Relaxed structures: Fm-3m Cs2PtCl6(110) on F-43m InP(110)

1 cell of Cs2PtCl6(110) on 3 of InP(110), with [1-10] along [1-1-2]; the film is strained by +0.4% and +0.4% in the plane and +0.0% along its normal. The learned potential PET-MAD placed the film on the substrate, for up to three pairs of terminations. DFT then relaxed up to 6 Å on each side of the interface, with the rest of the substrate held and the rest of the film rigid, and the same atoms of each slab alone.

The interface (36 Cl, 12 Cs, 33 In, 33 P and 6 Pt atoms), relaxed in r2SCAN+rVV10:
120
Lattice="4.162 5.886 0 -8.3241 5.886 0 0 0 57.6" pbc="T T F"
P -2.083 4.235 6.656
P 2.079 4.235 6.656
P -2.083 10.121 6.656
In -4.165 5.468 7.317
In -0.003 5.468 7.317
In -4.165 11.354 7.317
In -2.078 2.93 8.876
In -6.24 8.816 8.876
In -2.078 8.816 8.876
P 0.002 1.466 8.976
P -4.16 7.352 8.976
P 0.002 7.352 8.976
P -2.08 4.383 11.01
P 2.082 4.383 11.01
P -2.08 10.269 11.01
In -4.16 5.865 11.07
In 0.002 5.865 11.07
In -4.16 11.752 11.07
P 0 1.472 13.116
In -2.081 2.943 13.116
In 2.081 2.943 13.116
P -4.162 7.357 13.116
P 0 7.357 13.116
In -2.081 8.829 13.116
In 0 0 15.197
P -6.243 4.414 15.197
P -2.081 4.415 15.197
P 2.081 4.415 15.197
In -4.162 5.886 15.197
In 0 5.886 15.197
P 0 1.472 17.278
In -2.081 2.943 17.278
In 2.081 2.943 17.278
P -4.162 7.357 17.278
P 0 7.357 17.278
In -2.081 8.829 17.278
In 0 0 19.359
P -6.243 4.414 19.359
P -2.081 4.415 19.359
P 2.081 4.415 19.359
In -4.162 5.886 19.359
In 0 5.886 19.359
P 0 1.472 21.44
In -2.081 2.943 21.44
In 2.081 2.943 21.44
P -4.162 7.357 21.44
P 0 7.357 21.44
In -2.081 8.829 21.44
P 2.033 4.471 23.43
In -4.139 5.843 23.478
In -4.156 11.737 23.487
P -2.072 4.37 23.569
In -0.056 5.944 23.571
P -2.071 10.258 23.58
In -6.309 8.717 25.33
P -4.149 7.411 25.505
P -0.083 1.443 25.553
P 0.021 7.33 25.728
In -2.109 3.017 25.782
In -2.046 8.869 25.784
In -4.241 5.625 27.251
P 2.038 4.294 27.385
In -4.101 11.563 27.477
In -0.13 5.73 27.767
P -2.212 4.348 27.968
P -2.084 10.194 28.01
Cl -6.117 8.557 28.698
Cl -1.202 1.385 29.108
Cl -0.367 7.606 29.576
Pt 1.316 6.181 30.372
Cl 2.974 4.808 31.19
Cs -3.507 4.496 31.447
Cl -0.232 5.163 31.713
Cs 0.777 1.915 31.79
Cl -2.263 1.959 33.108
Cl -6.34 4.904 33.342
Cl -4.363 7.603 33.293
Cs 2.911 4.917 34.828
Cl -3.416 4.89 34.916
Cs -1.053 7.663 34.892
Pt -5.308 6.255 34.973
Cl 1.115 1.735 35.077
Cl -6.242 4.889 36.606
Cl -4.332 7.591 36.604
Cl -2.246 1.701 36.886
Cl 0.001 4.887 36.887
Cs 0.955 1.825 38.543
Cs -3.205 4.763 38.54
Cl 2.866 4.885 38.54
Pt 0.958 6.237 38.54
Cl -0.954 7.585 38.543
Cl -2.25 1.705 40.194
Cl 0.001 4.889 40.196
Cl -6.242 4.887 40.477
Cl -4.327 7.587 40.475
Cl 1.127 1.699 42.133
Cs 3.038 4.763 42.13
Cl -3.377 4.885 42.129
Pt -5.285 6.237 42.129
Cs -1.127 7.711 42.133
Cl -6.242 4.889 43.785
Cl -4.332 7.591 43.784
Cl -2.246 1.701 44.065
Cl 0.001 4.887 44.067
Cs 0.965 1.821 45.709
Cs -3.21 4.769 45.709
Cl 2.868 4.886 45.716
Pt 0.959 6.238 45.721
Cl -0.951 7.588 45.722
Cl -2.252 1.698 47.387
Cl 0.01 4.894 47.39
Cl -6.24 4.882 47.624
Cl -4.324 7.587 47.623
Cl 1.13 1.704 49.295
Cs 3.134 4.699 49.267
Cl -3.373 4.883 49.296
Pt -5.283 6.237 49.291
Cs -1.21 7.774 49.279
Cl -6.239 4.886 50.931
Cl -4.33 7.591 50.931

The strained slab of Fm-3m Cs2PtCl6(110) alone (36 Cl, 12 Cs and 6 Pt atoms), relaxed in r2SCAN+rVV10:
54
Lattice="4.162 5.886 0 -8.3241 5.886 0 0 0 34.56" pbc="T T F"
Cl -2.254 1.699 6.708
Cl 0.003 4.892 6.707
Cl 2.866 4.887 8.348
Pt 0.956 6.238 8.344
Cs 0.86 1.892 8.351
Cs -3.108 4.697 8.357
Cl -0.953 7.588 8.351
Cl -2.246 1.707 10.013
Cl -0.002 4.881 10.013
Cl -6.237 4.894 10.232
Cl -4.335 7.583 10.232
Cl 1.128 1.703 11.896
Cs 3.035 4.768 11.904
Cl -3.378 4.89 11.899
Pt -5.287 6.239 11.893
Cs -1.121 7.709 11.906
Cl -4.332 7.591 13.549
Cl -6.242 4.89 13.55
Cl -2.247 1.702 13.83
Cl 0 4.887 13.832
Cs 0.954 1.825 15.487
Cs -3.205 4.763 15.485
Cl 2.866 4.886 15.484
Pt 0.957 6.237 15.484
Cl -0.955 7.585 15.488
Cl -2.251 1.705 17.139
Cl 0.001 4.89 17.14
Cl -6.243 4.887 17.421
Cl -4.327 7.588 17.42
Cl 1.126 1.699 19.077
Cs 3.038 4.763 19.074
Cl -3.377 4.886 19.074
Pt -5.286 6.237 19.074
Cs -1.127 7.712 19.077
Cl -6.242 4.89 20.729
Cl -4.332 7.591 20.728
Cl -2.247 1.702 21.009
Cl 0 4.887 21.011
Cs 0.964 1.821 22.653
Cs -3.211 4.769 22.653
Cl 2.867 4.887 22.661
Pt 0.959 6.238 22.666
Cl -0.952 7.589 22.667
Cl -2.252 1.698 24.332
Cl 0.01 4.894 24.335
Cl -6.241 4.883 24.569
Cl -4.325 7.587 24.567
Cl 1.129 1.704 26.239
Cs 3.133 4.7 26.212
Cl -3.374 4.884 26.24
Pt -5.284 6.238 26.236
Cs -1.211 7.774 26.223
Cl -6.24 4.886 27.875
Cl -4.33 7.591 27.875
